Relaxed surfaces of Mn5BeB2 (I4/mcm)

Miller indices refer to the conventional cell with roughly a = 5.4 Å, c = 10.2 Å. A slab's termination, or an adsorbate's site, needn't be the most stable one. Unless it was free, the lattice is the bulk crystal's, which may come from another functional.

A (001) slab (12 B, 6 Be and 30 Mn atoms, net moment 60.9 μB), relaxed in r2SCAN:
48
Lattice="5.5031 0 0 0 5.5031 0 0 0 29.6449" pbc="T T F"
Be 0 0 7.142
Mn 1.787 0.976 8.21
Mn 4.527 1.787 8.21
Mn 0.976 3.716 8.21
Mn 3.716 4.527 8.21
Mn 0 0 9.69
B 3.396 0.648 9.698
B 0.648 2.107 9.698
Mn 2.752 2.752 9.706
B 4.855 3.396 9.698
B 2.107 4.855 9.698
Mn 1.8 0.945 11.121
Mn 4.558 1.8 11.121
Mn 0.945 3.703 11.121
Mn 3.703 4.558 11.121
Be 0 0 12.263
Be 2.752 2.752 12.258
Mn 3.701 0.947 13.393
Mn 0.947 1.802 13.393
Mn 4.556 3.701 13.393
Mn 1.802 4.556 13.393
Mn 0 0 14.822
B 2.1 0.653 14.822
B 4.85 2.1 14.822
Mn 2.752 2.752 14.822
B 0.653 3.403 14.822
B 3.403 4.85 14.822
Mn 3.701 0.947 16.252
Mn 0.947 1.802 16.252
Mn 4.556 3.701 16.252
Mn 1.802 4.556 16.252
Be 0 0 17.382
Be 2.752 2.752 17.387
Mn 1.8 0.945 18.524
Mn 4.558 1.8 18.524
Mn 0.945 3.703 18.524
Mn 3.703 4.558 18.524
B 3.396 0.648 19.947
B 0.648 2.107 19.947
Mn 2.752 2.752 19.939
B 4.855 3.396 19.947
B 2.107 4.855 19.947
Mn 0 0 19.955
Mn 1.787 0.976 21.435
Mn 4.527 1.787 21.435
Mn 0.976 3.716 21.435
Mn 3.716 4.527 21.435
Be 0 0 22.502

A (001) slab (12 B, 6 Be and 30 Mn atoms, net moment 62.2 μB), relaxed in r2SCAN with the first 16 atoms held:
48
Lattice="5.5031 0 0 0 5.5031 0 0 0 28.5074" pbc="T T F"
Be 0 0 12.262
Be 2.752 2.752 12.262
Mn 1.801 0.95 13.399
Mn 4.553 1.801 13.399
Mn 0.95 3.702 13.399
Mn 3.702 4.553 13.399
Mn 0 0 14.822
B 3.403 0.651 14.822
B 0.651 2.1 14.822
Mn 2.752 2.752 14.822
B 4.852 3.403 14.822
B 2.1 4.852 14.822
Mn 1.801 0.95 16.246
Mn 4.553 1.801 16.246
Mn 0.95 3.702 16.246
Mn 3.702 4.553 16.246
Be 0 0 7.146
Be 2.752 2.752 7.146
Mn 3.704 0.953 8.267
Mn 0.953 1.799 8.267
Mn 4.55 3.704 8.267
Mn 1.799 4.55 8.267
Mn 0 0 9.711
B 2.103 0.649 9.725
B 4.854 2.103 9.725
Mn 2.752 2.752 9.711
B 0.649 3.401 9.725
B 3.401 4.854 9.725
Mn 3.704 0.952 11.129
Mn 0.952 1.799 11.129
Mn 4.551 3.704 11.129
Mn 1.799 4.551 11.129
Be 0 0 17.381
Be 2.752 2.752 17.381
Mn 3.702 0.951 18.526
Mn 0.951 1.801 18.526
Mn 4.552 3.702 18.526
Mn 1.801 4.552 18.526
Mn 0 0 19.946
B 2.106 0.646 19.929
B 4.857 2.106 19.929
Mn 2.752 2.752 19.946
B 0.646 3.397 19.929
B 3.397 4.857 19.929
Mn 3.728 0.976 21.417
Mn 0.976 1.775 21.417
Mn 4.527 3.728 21.417
Mn 1.775 4.527 21.417

A (112) slab (16 B, 8 Be and 40 Mn atoms, net moment 76.5 μB), relaxed in r2SCAN with the first 23 atoms held:
64
Lattice="6.4322 0 0 0 7.7826 0 0 0 26.1492" pbc="T T F"
Mn 4.935 5.837 10.672
Mn 0 0 11.054
Mn 0 3.891 11.054
Mn 1.497 1.946 11.436
Mn 4.122 0.602 11.742
Mn 4.122 3.29 11.742
B 5.813 1.946 11.87
Mn 0.769 5.837 12.394
Be 2.039 0 12.603
Be 2.039 3.891 12.603
B 5.255 4.916 12.603
B 5.255 6.758 12.603
Mn 3.309 5.837 12.812
B 4.698 1.946 13.337
Mn 6.388 0.602 13.464
Mn 6.388 3.29 13.464
Mn 2.581 1.946 13.77
Mn 4.078 0 14.152
Mn 4.078 3.891 14.152
Mn 5.575 5.837 14.534
Mn 1.768 4.493 14.841
Mn 1.768 7.181 14.841
B 3.458 5.837 14.968
B 3.059 1.946 7.132
Mn 4.726 0.637 7.19
Mn 4.726 3.254 7.19
Mn 0.827 1.946 7.502
Mn 2.36 3.909 7.789
Mn 2.36 7.765 7.789
Mn 3.923 5.837 8.248
Mn 0.075 4.478 8.672
B 1.742 5.837 8.744
Mn 0.075 7.196 8.672
Mn 3.097 1.946 9.313
Be 4.436 0.007 9.502
B 1.162 1.047 9.533
B 1.162 2.844 9.533
Be 4.436 3.884 9.502
Mn 5.662 1.946 9.698
B 0.65 5.837 10.244
Mn 2.318 4.484 10.324
Mn 2.318 7.19 10.324
Mn 4.842 1.946 15.466
Be 6.124 0.02 15.716
B 2.893 1.018 15.675
B 2.893 2.874 15.675
Be 6.124 3.871 15.716
Mn 0.946 1.946 15.819
B 2.342 5.837 16.404
Mn 4.065 4.48 16.598
Mn 4.065 7.194 16.598
Mn 0.241 5.837 16.771
Mn 1.731 0.039 17.315
Mn 1.731 3.853 17.315
Mn 3.269 1.946 17.544
B 1.149 1.946 17.957
Mn 5.881 0.616 18.079
Mn 5.881 3.275 18.079
Mn 2.485 5.837 18.509
B 0.575 4.983 18.689
B 0.575 6.691 18.689
Be 3.573 0.079 18.788
Be 3.573 3.813 18.788
Mn 5.057 5.837 18.994

A (213) slab (24 B, 12 Be and 60 Mn atoms, net moment 113.3 μB), relaxed in r2SCAN with the first 35 atoms held:
96
Lattice="6.4322 0 0 2.3541 12.078 0 0 0 25.7715" pbc="T T F"
Be 2.039 7.125 10.634
Mn 4.122 10.525 10.646
Mn 4.078 2.966 11.133
Mn 6.388 7.485 11.62
Be 8.471 10.886 11.632
B 4.698 8.817 11.842
Mn 4.847 0.742 11.929
B 5.255 11.876 11.895
Mn 1.768 3.371 11.952
Mn 5.575 4.749 12.001
Mn 4.078 6.727 12.131
Mn 0.955 0.635 12.333
Mn 2.581 8.706 12.261
Mn 6.388 10.083 12.31
B 2.901 1.579 12.368
B 3.458 4.638 12.42
Be 6.117 2.569 12.63
Mn 1.768 5.969 12.642
Mn 4.078 10.488 13.129
Mn 4.034 2.929 13.617
Be 6.117 6.33 13.629
B 2.344 4.261 13.839
B 2.901 7.32 13.891
Mn 4.847 8.264 13.926
Mn 8.2 10.893 13.949
Mn 3.221 0.193 13.998
Mn 1.724 2.171 14.128
Mn 6.659 4.15 14.258
Mn 4.034 5.527 14.307
Mn 7.387 8.157 14.33
B 1.104 0.082 14.417
B 2.901 9.101 14.364
Mn 5.846 1.413 14.639
Be 6.117 10.091 14.627
Mn 1.724 5.932 15.126
Mn 2.525 11.998 7.054
Mn 2.374 4.64 7.598
Be 4.54 7.888 7.646
Mn 4.134 0.395 7.93
B 7.088 5.893 7.923
Mn 1.559 1.832 7.977
Mn 6.434 3.793 7.99
B 7.619 8.905 8.02
Mn 3.131 9.748 8.075
Mn 4.911 5.735 8.281
Mn 2.306 7.139 8.265
B 7.596 10.606 8.33
B 5.813 1.679 8.387
Mn 5.691 9.715 8.386
Mn 4.151 3.01 8.683
Be 4.462 11.657 8.656
Mn 6.415 7.511 9.047
Mn 8.754 12.029 9.584
Be 2.096 3.387 9.651
B 4.739 1.297 9.851
B 5.243 4.365 9.95
Mn 4.098 7.937 9.942
Mn 7.196 5.269 9.979
Mn 7.916 9.304 10.073
Mn 6.451 11.289 10.125
Mn 2.581 1.181 10.249
Mn 6.401 2.577 10.27
Mn 3.318 5.203 10.344
B 5.264 6.142 10.381
B 5.821 9.183 10.451
Be 3.775 1.79 15.644
Mn 4.03 10.455 15.611
B 2.334 11.8 15.805
B 0.541 2.76 15.875
Mn 2.491 3.708 15.918
Mn 5.845 6.316 15.971
Mn 3.231 7.724 16.009
Mn 8.131 9.69 16.124
Mn 6.664 11.685 16.185
Mn 1.707 0.968 16.322
Mn 5.045 3.637 16.287
B 6.992 4.53 16.307
B 7.502 7.612 16.404
Be 3.727 5.536 16.632
Mn 5.82 8.953 16.757
Mn 5.812 1.391 17.207
Mn 1.66 5.883 17.568
Be 3.623 9.334 17.57
B 6.448 7.208 17.828
B 6.978 10.377 17.858
Mn 2.454 11.258 17.856
Mn 3.495 1.745 18.035
Mn 0.888 3.165 17.978
B 6.978 12.06 18.237
B 5.141 3.013 18.332
Mn 5.816 5.114 18.27
Mn 4.32 7.164 18.328
Mn 5.022 11.154 18.3
Mn 8.029 8.542 18.37
Be 1.24 1.007 18.616
Mn 3.439 4.275 18.663

A (102) slab (24 B, 12 Be and 60 Mn atoms, net moment 115.8 μB), relaxed in r2SCAN:
96
Lattice="5.5031 0 0 0 15.0353 0 0 0 24.5406" pbc="T T F"
Mn 4.471 0.33 7.136
Mn 1.032 7.847 7.136
B 4.795 2.523 7.177
B 0.708 10.041 7.177
Mn 3.676 4.393 7.28
Mn 1.827 11.911 7.28
Mn 2.692 2.077 7.496
Mn 2.811 9.594 7.496
Be 0.087 5.852 7.648
Be 5.416 13.369 7.648
Mn 3.769 7.222 7.723
Mn 1.734 14.739 7.723
B 0.531 1.578 7.941
B 4.972 9.096 7.941
Mn 0.842 3.715 8.012
Mn 4.661 11.233 8.012
B 3.355 0.446 9.039
B 2.148 7.964 9.039
Mn 1.835 5.875 9.11
Mn 3.668 13.393 9.11
Mn 4.486 2.269 9.315
Mn 1.017 9.786 9.315
Mn 5.471 0.013 9.441
Mn 0.032 7.531 9.441
Be 2.728 3.805 9.469
Be 2.775 11.323 9.469
Mn 4.578 5.206 9.62
Mn 0.925 12.724 9.62
Mn 1.749 1.671 9.787
Mn 3.754 9.189 9.787
B 3.445 7.056 9.921
B 2.058 14.574 9.921
Mn 0.946 3.832 10.938
B 0.662 5.985 10.894
Mn 4.557 11.349 10.938
B 4.841 13.503 10.894
Mn 3.678 0.28 11.148
Mn 1.825 7.798 11.148
Be 0.004 1.743 11.333
Mn 2.767 5.505 11.338
Be 5.5 9.261 11.333
Mn 2.736 13.022 11.338
Mn 3.712 3.223 11.513
Mn 1.791 10.74 11.513
Mn 4.573 7.172 11.743
Mn 0.93 14.69 11.743
B 4.861 5.031 11.778
B 0.642 12.549 11.778
Mn 1.821 1.821 12.798
B 2.109 3.962 12.763
Mn 3.682 9.339 12.798
B 3.394 11.479 12.763
Mn 0.961 5.77 13.028
Mn 4.542 13.288 13.028
Mn 0.016 3.488 13.203
Be 2.755 7.249 13.207
Mn 5.488 11.006 13.203
Be 2.748 14.767 13.207
Mn 4.576 1.195 13.392
Mn 0.927 8.712 13.392
B 3.414 3.008 13.647
Mn 3.698 5.161 13.602
B 2.089 10.525 13.647
Mn 1.805 12.679 13.602
B 0.694 1.937 14.619
B 4.809 9.455 14.619
Mn 4.501 7.322 14.754
Mn 1.002 14.839 14.754
Mn 1.827 3.786 14.92
Mn 3.677 11.304 14.92
Mn 2.784 1.462 15.1
Be 5.48 5.187 15.072
Mn 2.719 8.98 15.1
Be 0.023 12.705 15.072
Mn 1.735 6.724 15.225
Mn 3.768 14.242 15.225
Mn 4.587 3.118 15.43
Mn 0.917 10.635 15.43
B 4.9 1.029 15.502
B 0.603 8.546 15.502
Mn 3.594 5.278 16.529
Mn 1.91 12.795 16.529
B 3.283 7.415 16.599
B 2.22 14.932 16.599
Mn 1.017 1.771 16.817
Mn 4.486 9.289 16.817
Be 2.838 3.141 16.893
Be 2.665 10.659 16.893
Mn 5.443 6.916 17.045
Mn 0.06 14.434 17.045
Mn 0.924 4.6 17.26
Mn 4.579 12.117 17.26
Mn 3.783 1.145 17.404
B 2.044 6.47 17.364
Mn 1.72 8.663 17.404
B 3.46 13.987 17.364

A (101) slab (24 B, 12 Be and 60 Mn atoms, net moment 108.2 μB), relaxed in r2SCAN:
96
Lattice="5.5031 0 0 0 11.6279 0 0 0 28.8234" pbc="T T F"
Be 5.321 6.848 7.195
Mn 1.823 5.353 7.378
Mn 4.461 11.185 7.394
B 0.661 3.558 7.809
B 3.383 9.335 7.789
Mn 2.812 3.169 8.15
Mn 4.67 4.99 8.233
Mn 0 9.065 8.216
Mn 1.893 10.8 8.203
Mn 0.972 1.554 8.536
Mn 3.702 7.384 8.574
B 4.917 2.912 8.848
B 2.131 8.719 8.824
Mn 0.921 6.94 9.229
Mn 3.7 1.125 9.308
Be 0.003 11.345 9.55
Be 2.758 5.557 9.565
Mn 1.012 3.999 9.88
Mn 3.716 9.837 9.888
B 4.837 8.038 10.245
B 2.104 2.209 10.257
Mn 3.714 3.618 10.552
Mn 0.956 9.436 10.562
Mn 5.499 1.928 10.779
Mn 2.729 7.743 10.769
Mn 1.805 0.215 10.945
Mn 4.551 6.03 10.934
B 0.643 7.43 11.342
B 3.403 1.619 11.378
Mn 1.788 5.62 11.677
Mn 4.544 11.433 11.684
Be 5.493 4.166 11.983
Be 2.74 9.98 11.986
Mn 1.796 2.716 12.303
Mn 4.541 8.526 12.291
B 0.645 0.919 12.628
B 3.39 6.733 12.622
Mn 4.553 2.313 13.043
Mn 1.79 8.125 13.03
Mn 2.747 0.608 13.206
Mn 5.494 6.421 13.199
Mn 3.691 4.717 13.359
Mn 0.944 10.528 13.36
B 4.848 0.3 13.773
B 2.091 6.115 13.772
Mn 0.943 4.313 14.112
Mn 3.698 10.126 14.108
Be 2.748 2.864 14.415
Be 5.5 8.672 14.408
Mn 0.947 1.41 14.715
Mn 3.694 7.223 14.711
B 4.843 5.421 15.052
B 2.096 11.236 15.051
Mn 3.696 1.008 15.464
Mn 0.939 6.819 15.465
Mn 2.742 5.115 15.624
Mn 5.498 10.928 15.617
Mn 4.541 3.411 15.793
Mn 1.802 9.223 15.78
B 0.639 4.803 16.201
B 3.397 10.617 16.195
Mn 1.79 3.01 16.532
Mn 4.547 8.82 16.52
Be 5.491 1.556 16.838
Be 2.742 7.37 16.84
Mn 1.793 0.102 17.139
Mn 4.539 5.915 17.146
B 0.651 9.917 17.446
B 3.395 4.106 17.482
Mn 1.8 5.506 17.889
Mn 4.557 11.321 17.878
Mn 2.748 9.608 18.044
Mn 5.48 3.793 18.054
Mn 3.708 2.1 18.261
Mn 0.962 7.918 18.271
B 2.085 3.498 18.579
B 4.856 9.327 18.567
Mn 0.964 1.699 18.935
Mn 3.764 7.537 18.943
Be 2.755 0.191 19.273
Be 0.006 5.979 19.258
Mn 0.948 10.411 19.515
Mn 3.672 4.595 19.594
B 4.882 2.817 20
B 2.166 8.624 19.976
Mn 0.951 4.152 20.25
Mn 3.723 9.982 20.288
Mn 4.644 0.736 20.62
Mn 2.752 2.471 20.607
Mn 1.918 6.546 20.591
Mn 0.061 8.367 20.673
B 0.631 2.201 21.034
B 3.413 7.978 21.014
Mn 1.709 0.351 21.43
Mn 4.574 6.183 21.445
Be 2.57 4.688 21.629

A (110) slab (12 B, 6 Be and 30 Mn atoms, net moment 52.8 μB), relaxed in r2SCAN with the first 19 atoms held:
48
Lattice="6.4322 0 0 -1.724 6.1969 0 0 0 25.5312" pbc="T T F"
B 3.531 4.648 10.609
Mn 2.31 0.688 11.031
Mn 0.044 2.41 11.031
Mn 0 0 11.633
Be 4.393 1.549 11.633
Mn 2.354 3.098 11.633
Be 0.315 4.648 11.633
Mn 4.664 3.787 12.235
Mn 2.398 5.509 12.235
B 1.177 1.549 12.657
Mn 5.663 1.34 13.579
Mn 3.123 1.758 13.579
Mn 0.857 3.48 13.579
B 2.974 3.914 13.579
B 4.089 5.381 13.579
Mn -0.227 5.815 13.579
B 1.177 1.549 14.5
Mn 4.664 3.787 14.923
Mn 2.398 5.509 14.923
Mn 4.626 3.816 7.101
Mn 2.436 5.48 7.101
Mn 0.138 0.181 7.507
Mn 2.216 2.917 7.507
Be 4.393 1.549 7.678
Be 0.315 4.648 7.678
Mn 2.449 0.582 8.492
Mn -0.095 2.516 8.492
B 3.531 4.648 8.782
Mn 4.961 0.379 9.643
Mn 3.825 2.719 9.643
Mn 1.595 4.414 9.643
Mn -0.964 4.881 9.643
B 0.636 0.837 9.723
B 1.718 2.261 9.723
Mn 0.006 0.007 15.502
Mn 2.349 3.091 15.502
Be 4.393 1.549 15.574
Be 0.315 4.648 15.574
Mn 2.303 0.694 16.185
Mn 0.051 2.405 16.185
B 3.531 4.648 16.476
B 0.64 0.842 17.427
B 1.715 2.257 17.427
Mn 5.032 0.351 17.506
Mn 3.755 2.747 17.506
Mn 1.64 4.354 17.506
Mn -1.01 4.942 17.506
B 3.531 4.648 18.244

A (114) slab (20 B, 10 Be and 50 Mn atoms, net moment 96.5 μB), relaxed in r2SCAN with the first 26 atoms held:
80
Lattice="7.7826 0 0 3.8913 9.3166 0 0 0 24.7644" pbc="T T F"
Mn 3.29 2.408 10.468
Mn 8.384 2.408 10.468
B 9.728 8.461 10.912
Mn 5.837 5.786 10.968
Mn 5.837 1.285 11.207
B 4.916 7.691 11.418
B 6.758 7.691 11.418
Mn 9.728 4.781 11.63
Mn 1.946 0.28 11.868
B 9.728 6.922 11.925
Mn 4.493 3.658 12.369
Mn 7.181 3.658 12.369
Be 3.891 1.408 12.488
Be 7.783 1.408 12.488
Mn 3.891 6.066 12.488
Mn 7.783 6.066 12.488
Mn 8.384 8.474 12.607
Mn 11.072 8.474 12.607
Mn 1.946 2.536 13.107
B 5.837 5.21 13.051
Mn 5.837 7.351 13.346
B 2.867 4.441 13.557
B 8.807 4.441 13.557
Mn 5.837 1.531 13.769
Mn 9.728 6.346 14.008
B 5.837 3.671 14.064
Mn 5.837 1.86 7.235
B 2.777 4.913 7.306
B 8.897 4.913 7.306
Mn 9.728 6.83 7.525
B 5.837 4.097 7.669
Mn 0.585 0.817 8.051
Mn 3.306 0.817 8.051
Mn 3.88 3.254 8.088
Mn 7.793 3.254 8.088
Mn 4.511 5.651 8.207
Mn 7.163 5.651 8.207
Be 3.869 7.977 8.285
Be 7.805 7.977 8.285
B 1.946 2.363 8.772
Mn 9.728 9.06 8.893
Mn 1.946 4.423 9.163
B 4.917 1.625 9.278
B 6.756 1.625 9.278
Mn 5.837 8.012 9.453
B 1.946 0.847 9.786
Mn 5.837 3.52 9.762
Mn 3.298 6.894 10.203
Mn 8.376 6.894 10.203
Mn 0.008 0.013 10.362
Mn 3.883 0.013 10.362
Be 3.906 4.686 10.38
Be 7.768 4.686 10.38
Mn 0.596 0.389 14.53
Mn 3.295 0.389 14.53
Mn 3.884 2.8 14.619
Mn 7.79 2.8 14.619
Be 3.88 7.449 14.58
Be 7.794 7.449 14.58
Mn 4.496 5.235 14.775
Mn 7.178 5.235 14.775
B 1.946 1.944 15.194
Mn 9.728 8.613 15.249
Mn 1.946 4.094 15.511
B 4.932 1.203 15.682
B 6.742 1.203 15.682
Mn 5.837 7.593 15.855
Mn 5.837 3.065 16.094
B 1.946 0.417 16.215
Mn 3.213 6.449 16.644
Mn 8.461 6.449 16.644
Be 3.912 4.146 16.701
Be 7.762 4.146 16.701
Mn 3.309 1.976 16.916
Mn 8.364 1.976 16.916
Mn 3.92 8.811 16.875
Mn 7.754 8.811 16.875
Mn 5.837 5.411 17.256
B 9.728 7.982 17.35
Mn 5.837 0.905 17.726

A (310) slab (24 B, 12 Be and 60 Mn atoms, net moment 111.3 μB), relaxed in r2SCAN:
96
Lattice="10.2433 0 0 -5.1216 8.7012 0 0 0 23.8974" pbc="T T F"
B 0 1.702 7.259
Mn 3.724 1.939 7.32
Mn 6.519 1.939 7.32
Mn 3.482 4.893 7.322
Mn 6.761 4.893 7.322
Mn 5.122 6.969 7.351
Mn 0 6.937 7.543
Be -2.487 7.066 7.588
Be 2.487 7.066 7.588
B 5.122 0.413 7.689
B 0 4.749 7.763
Mn 1.375 0.327 7.947
Mn 8.869 0.327 7.947
Mn -1.342 3.147 7.878
Mn 1.342 3.147 7.878
B 5.122 3.497 8.007
B 5.122 5.099 8.835
Mn -1.443 8.43 9.029
Mn 1.443 8.43 9.029
Mn -1.42 5.562 9.052
Mn 1.42 5.562 9.052
Be 2.541 1.737 9.339
Be 7.702 1.737 9.339
Mn 5.122 1.733 9.366
Mn 0 1.754 9.408
B 0 3.952 9.37
B 5.122 8.261 9.41
Mn -3.72 6.61 9.52
Mn 3.72 6.61 9.52
Mn 3.698 3.73 9.665
Mn 6.545 3.73 9.665
B 0 7.005 9.795
B 0 8.656 10.628
Mn 1.428 0.312 10.827
Mn 8.815 0.312 10.827
Mn -1.444 3.213 10.778
Mn 1.444 3.213 10.778
B 5.122 7.397 10.998
B 5.122 3.021 11.128
Be -2.573 5.236 11.052
Mn 0 5.233 11.088
Be 2.573 5.236 11.052
Mn 5.122 5.217 11.052
Mn 3.687 1.409 11.361
Mn 6.556 1.409 11.361
Mn -1.418 7.23 11.419
Mn 1.418 7.23 11.419
B 0 1.783 11.546
B 0 3.438 12.352
Mn 3.687 3.811 12.537
Mn 6.556 3.811 12.537
Mn -3.704 6.692 12.478
Mn 3.704 6.692 12.478
Mn 5.122 0.004 12.846
B 5.122 2.2 12.77
Be -2.549 8.686 12.846
Be 2.549 8.686 12.846
Mn 5.122 8.689 12.81
B 0 6.525 12.899
Mn 1.444 2.008 13.119
Mn 8.8 2.008 13.119
Mn -1.428 4.909 13.07
Mn 1.428 4.909 13.07
B 5.122 5.266 13.269
B 5.122 6.917 14.102
Mn 3.698 1.491 14.232
Mn 6.545 1.491 14.232
Mn -1.402 7.312 14.377
Mn 1.402 7.312 14.377
B 0 1.269 14.528
Mn 0 3.467 14.489
Mn 5.122 3.488 14.531
B 0 5.66 14.487
Be 2.541 3.483 14.559
Be 7.702 3.483 14.559
Mn -3.701 8.36 14.845
Mn 3.701 8.36 14.845
Mn 3.679 5.492 14.868
Mn 6.565 5.492 14.868
B 5.122 0.122 15.063
B 5.122 1.723 15.891
Mn 1.342 2.074 16.019
Mn 8.901 2.074 16.019
Mn -1.375 4.894 15.95
Mn 1.375 4.894 15.95
B 0 0.472 16.135
B 5.122 4.808 16.208
Be -2.634 6.856 16.31
Be 2.634 6.856 16.31
Mn 5.122 6.985 16.354
Mn 0 6.952 16.547
Mn 3.482 0.328 16.576
Mn 6.761 0.328 16.576
Mn 3.724 3.281 16.578
Mn 6.519 3.281 16.578
B 0 3.519 16.639

A (103) slab (16 B, 8 Be and 40 Mn atoms, net moment 79.6 μB), relaxed in r2SCAN with the first 23 atoms held:
64
Lattice="5.5031 0 0 -2.7516 9.7145 0 0 0 25.8684" pbc="T T F"
Mn -0.95 7.681 11.01
B 2.1 4.847 11.093
Mn 4.553 1.504 11.492
Mn 1.801 6.958 11.458
Be 2.752 9.089 11.475
Mn 1.801 0.781 11.941
B -0.651 3.616 11.857
Mn 2.752 3.062 12.2
B 0.651 2.509 12.544
Mn 3.702 5.343 12.46
Mn 0.95 4.62 12.909
Be 0 6.751 12.926
Mn 0.95 8.881 12.943
B 3.403 1.278 13.308
Mn -1.801 8.158 13.391
Mn 0 0.724 13.651
Mn 4.553 3.005 13.911
B 2.1 0.171 13.995
Mn 1.801 2.282 14.359
Be 2.752 4.412 14.376
Mn 1.801 6.543 14.393
Mn -0.95 5.82 14.842
B 2.1 8.654 14.758
Mn -1.748 8.459 7.119
B 0.705 0.911 7.533
Mn 1.012 7.74 7.532
Mn 2.799 0.405 7.763
Mn 1.837 2.72 8.003
B 2.202 9.566 8.1
Mn 4.667 1.938 8.579
Be -0.053 4.114 8.619
Mn -0.989 6.161 8.566
Mn 1.79 5.434 8.981
B -0.635 8.258 8.981
Mn 2.752 7.75 9.295
Mn 1.006 0.28 9.589
B 0.658 7.184 9.65
Mn 0.983 9.313 9.948
Be 2.778 1.753 10.04
Mn 3.698 3.856 10.077
Mn 0.935 3.099 10.448
B 3.385 5.958 10.411
Mn -0.002 5.406 10.748
Mn -0.001 8.095 15.094
Mn 3.694 0.691 15.405
B -2.113 7.536 15.429
Be 0.03 2.034 15.825
Mn -1.8 9.642 15.787
Mn 0.987 4.19 15.903
B 0.654 6.317 16.204
Mn 3.763 3.518 16.271
Mn 2.75 5.757 16.554
Mn 1.794 8.056 16.818
B -0.638 5.255 16.884
Be -0.027 9.381 17.196
Mn 1.912 1.841 17.301
Mn -0.981 7.342 17.261
B 2.199 3.937 17.729
Mn 4.598 1.02 17.886
Mn 0.04 3.376 18.1
B 3.455 2.88 18.316
Mn 0.994 5.741 18.328
Be 2.769 7.163 18.68
Mn 3.712 5.064 18.76

A (105) slab (24 B, 12 Be and 60 Mn atoms, net moment 123.2 μB), relaxed in r2SCAN with the first 39 atoms held:
96
Lattice="5.5031 0 0 -2.7516 14.6802 0 0 0 26.8443" pbc="T T F"
Mn 0.95 2.382 11.065
B -0.651 12.486 11.25
Mn -0.95 8.333 11.277
Be 0 4.467 11.502
Mn 4.553 0.601 11.728
B 2.1 11.128 11.755
Mn 0.95 6.552 11.94
Mn 0 10.518 11.982
Mn -0.95 14.484 12.025
Mn 3.702 5.755 12.237
B 3.403 9.907 12.209
Be 2.752 1.888 12.462
B 0.651 8.55 12.715
Mn 0.95 12.702 12.688
Mn 1.801 3.973 12.9
Mn 2.752 7.939 12.942
Mn -1.801 11.905 12.985
Mn 4.553 3.176 13.197
B -0.651 7.329 13.169
Be 2.752 13.99 13.422
Mn 1.801 10.124 13.648
B 2.1 5.971 13.675
Mn 0.95 1.395 13.86
Mn 0 5.361 13.902
Mn -0.95 9.326 13.944
B 3.403 4.75 14.129
Mn 3.702 0.597 14.157
Be 0 11.411 14.382
B 0.651 3.392 14.635
Mn 0.95 7.545 14.608
Mn -0.95 13.496 14.82
Mn 2.752 2.782 14.862
Mn 3.702 6.748 14.904
B 4.852 2.171 15.089
Mn 1.801 12.699 15.117
Be 2.752 8.833 15.342
B 2.1 0.814 15.595
Mn 1.801 4.966 15.568
Mn -1.801 10.918 15.78
Mn 4.489 4.687 7.098
Mn 1.728 3.905 7.359
Be 2.878 0.037 7.658
B -0.728 6.746 7.944
Mn 3.7 2.111 8.085
Mn 2.692 6.2 8.06
Mn 0.956 1.326 8.292
B 0.534 5.591 8.276
Be 2.803 12.266 8.595
Mn 3.646 8.463 8.763
B 3.373 4.11 8.873
Mn -0.014 3.561 9.08
Mn 1.8 14.271 9.089
Mn 0.822 7.544 9.16
B 2.077 2.939 9.333
Mn -0.946 13.501 9.348
Be 0.024 9.666 9.687
B 4.864 1.597 9.841
Mn -1.019 5.706 9.828
Mn 1.759 4.975 10.039
Mn 0.985 11.713 9.977
Mn 2.745 0.988 10.07
B 0.65 0.391 10.306
Mn -1.799 10.908 10.291
Be 2.722 7.083 10.558
Mn 3.69 3.17 10.763
B 0.649 13.711 10.821
Mn 1.803 9.139 11.004
Mn 2.755 13.097 11.034
Mn 0.006 0.202 15.816
Mn 4.552 4.159 15.838
B 0.641 14.276 16.038
Mn 0.94 10.133 16.085
Be -0.029 6.216 16.288
Mn 0.955 2.39 16.546
B -2.099 12.916 16.546
Mn 3.738 1.595 16.839
Mn -0.999 8.32 16.806
Mn -0.005 12.314 16.786
Mn 1.733 7.593 17.02
B 2.107 11.712 17.016
Be 2.775 3.623 17.158
B -0.669 10.348 17.508
Mn -0.956 14.503 17.568
Mn 3.572 5.748 17.68
Mn 2.733 9.74 17.77
Mn 1.788 13.746 17.799
B 0.626 9.173 17.959
Mn 0.895 4.817 18.08
Be -0.02 1.103 18.226
Mn -1.774 11.954 18.535
B 3.281 7.693 18.571
Mn -0.061 7.075 18.778
Mn 0.943 11.186 18.811
B 2.021 6.535 18.895
Mn -1.022 9.347 19.456
Mn 1.728 8.592 19.747
